Relaxed structures: CoAu3Al6

Films of CoAu3Al6 with (11-20) faces were cut to different thicknesses. Each has the bulk's composition, and bare surfaces. Indices refer to the conventional cell of the ordered crystal (P3m1). The in-plane lattice was held at the bulk's, and all atoms relaxed.

The (11-20) surface of CoAu3Al6 (P3m1), 4.2 Å film, relaxed in r2SCAN:
20
Lattice="10.4605 0 0 0 7.3406 0 0 0 15.1159" pbc="T T F"
Au 3.584 1.267 6.422
Au 5.406 3.742 6.39
Al 4.465 6.161 6.441
Au 8.802 1.167 6.451
Al 6.262 1.261 6.517
Al 7.993 3.62 6.481
Al 9.851 5.95 6.495
Al 2.478 3.647 6.631
Al 1.004 1.386 6.701
Co 0.007 3.607 6.771
Co 0.007 7.277 8.345
Al 1.004 5.056 8.415
Al 2.478 7.318 8.485
Al 9.851 2.28 8.621
Al 6.262 4.931 8.599
Al 7.993 7.291 8.635
Au 5.406 0.072 8.726
Al 4.465 2.49 8.674
Au 8.802 4.837 8.665
Au 3.584 4.937 8.694

The (11-20) surface of CoAu3Al6 (P3m1), 4.2 Å film, relaxed in PBEsol:
20
Lattice="10.4382 0 0 0 7.3302 0 0 0 15.1159" pbc="T T F"
Au 3.585 1.271 6.416
Au 5.369 3.722 6.398
Al 4.437 6.145 6.425
Au 8.799 1.173 6.458
Al 6.254 1.252 6.524
Al 7.966 3.617 6.483
Al 9.842 5.945 6.475
Al 2.478 3.657 6.618
Al 1.008 1.381 6.683
Co 0.007 3.602 6.777
Co 0.007 7.267 8.339
Al 1.008 5.046 8.433
Al 2.478 7.322 8.498
Al 9.842 2.28 8.64
Al 6.254 4.917 8.592
Al 7.966 7.282 8.633
Au 5.369 0.057 8.718
Al 4.437 2.48 8.691
Au 8.799 4.838 8.658
Au 3.585 4.936 8.7

The (11-20) surface of CoAu3Al6 (P3m1), 6.3 Å film, relaxed in r2SCAN:
30
Lattice="10.4605 0 0 0 7.3406 0 0 0 17.2319" pbc="T T F"
Al 4.463 6.143 6.313
Au 5.346 3.726 6.436
Al 7.99 3.651 6.394
Au 3.556 1.211 6.507
Al 6.289 1.3 6.462
Al 2.405 3.637 6.517
Au 8.848 1.219 6.574
Al 0.979 1.335 6.644
Al 10.055 6.032 6.554
Co -0.001 3.657 6.658
Al 10.023 2.45 8.616
Al 4.428 2.475 8.616
Al 0.955 4.836 8.616
Al 6.266 4.824 8.616
Au 8.753 4.868 8.616
Au 3.52 4.978 8.616
Co 0.002 7.29 8.616
Al 2.38 7.313 8.616
Au 5.423 7.292 8.616
Al 7.946 7.302 8.616
Al 0.979 1.335 10.588
Co -0.001 3.657 10.574
Au 3.556 1.211 10.725
Au 8.848 1.219 10.658
Al 2.405 3.637 10.715
Al 10.055 6.032 10.678
Al 6.289 1.3 10.77
Au 5.346 3.726 10.796
Al 7.99 3.651 10.838
Al 4.463 6.143 10.919

The (11-20) surface of CoAu3Al6 (P3m1), 6.3 Å film, relaxed in PBEsol:
30
Lattice="10.4382 0 0 0 7.3302 0 0 0 17.2319" pbc="T T F"
Al 4.432 6.125 6.307
Au 5.322 3.706 6.44
Al 7.969 3.65 6.401
Au 3.557 1.214 6.497
Al 6.282 1.286 6.47
Al 2.409 3.65 6.504
Al 10.041 6.032 6.547
Au 8.839 1.214 6.571
Al 0.986 1.342 6.649
Co 10.436 3.654 6.664
Al 9.976 2.444 8.616
Al 4.397 2.465 8.616
Al 0.964 4.82 8.616
Al 6.258 4.805 8.616
Au 8.749 4.874 8.616
Au 3.527 4.97 8.616
Co 0.002 7.281 8.616
Al 2.385 7.305 8.616
Au 5.387 7.271 8.616
Al 7.921 7.301 8.616
Al 0.986 1.342 10.583
Co 10.436 3.654 10.568
Au 3.557 1.214 10.735
Au 8.839 1.214 10.661
Al 2.409 3.65 10.728
Al 10.041 6.032 10.685
Al 6.282 1.286 10.762
Au 5.322 3.706 10.792
Al 7.969 3.65 10.831
Al 4.432 6.125 10.925

The (11-20) surface of CoAu3Al6 (P3m1), 8.5 Å film, relaxed in r2SCAN:
40
Lattice="10.4605 0 0 0 7.3406 0 0 0 19.3478" pbc="T T F"
Al 4.416 6.122 6.316
Au 3.549 1.189 6.44
Au 5.383 3.743 6.379
Al 8.035 3.664 6.407
Al 6.271 1.273 6.462
Al 2.423 3.679 6.521
Au 8.852 1.234 6.563
Al 0.976 1.391 6.644
Al 10.038 5.996 6.576
Co 0.009 3.65 6.718
Al 4.442 2.473 8.482
Al 6.283 4.862 8.513
Al 2.369 7.323 8.537
Al 7.929 7.286 8.533
Al 0.962 4.851 8.632
Co 10.454 7.33 8.581
Al 10.089 2.457 8.698
Au 8.783 4.854 8.725
Au 3.501 4.962 8.712
Au 5.401 7.303 8.69
Au 8.783 1.184 10.623
Au 3.501 1.291 10.636
Al 0.962 1.181 10.716
Au 5.401 3.633 10.658
Al 10.089 6.127 10.65
Al 6.283 1.192 10.835
Al 7.929 3.616 10.815
Al 2.369 3.652 10.811
Co 10.454 3.66 10.766
Al 4.442 6.143 10.866
Co 0.009 7.32 12.63
Al 0.976 5.062 12.704
Al 2.423 0.009 12.826
Al 10.038 2.325 12.772
Au 8.852 4.904 12.785
Au 3.549 4.859 12.908
Al 6.271 4.943 12.885
Al 8.035 7.334 12.941
Au 5.383 0.073 12.969
Al 4.416 2.451 13.032

The (11-20) surface of CoAu3Al6 (P3m1), 8.5 Å film, relaxed in PBEsol:
40
Lattice="10.4382 0 0 0 7.3302 0 0 0 19.3478" pbc="T T F"
Al 4.401 6.112 6.308
Au 3.552 1.197 6.432
Au 5.351 3.723 6.383
Al 8.009 3.658 6.415
Al 6.265 1.264 6.46
Al 2.422 3.686 6.513
Au 8.844 1.23 6.569
Al 0.982 1.389 6.637
Al 10.024 5.999 6.569
Co 0.007 3.647 6.722
Al 4.415 2.465 8.489
Al 6.271 4.848 8.515
Al 2.372 7.315 8.539
Al 7.905 7.282 8.541
Al 0.967 4.84 8.636
Co 10.43 7.32 8.588
Al 10.061 2.449 8.697
Au 8.773 4.852 8.719
Au 3.507 4.953 8.703
Au 5.37 7.29 8.683
Au 8.773 1.187 10.629
Au 3.507 1.288 10.644
Al 0.967 1.175 10.712
Au 5.37 3.624 10.665
Al 10.061 6.114 10.651
Al 6.271 1.183 10.833
Al 2.372 3.65 10.809
Al 7.905 3.617 10.807
Co 10.43 3.654 10.759
Al 4.415 6.13 10.859
Co 0.007 7.312 12.626
Al 0.982 5.054 12.711
Al 2.422 0.021 12.835
Al 10.024 2.334 12.779
Au 8.844 4.896 12.779
Au 3.552 4.862 12.916
Al 6.265 4.929 12.888
Al 8.009 7.323 12.933
Au 5.351 0.058 12.965
Al 4.401 2.447 13.04
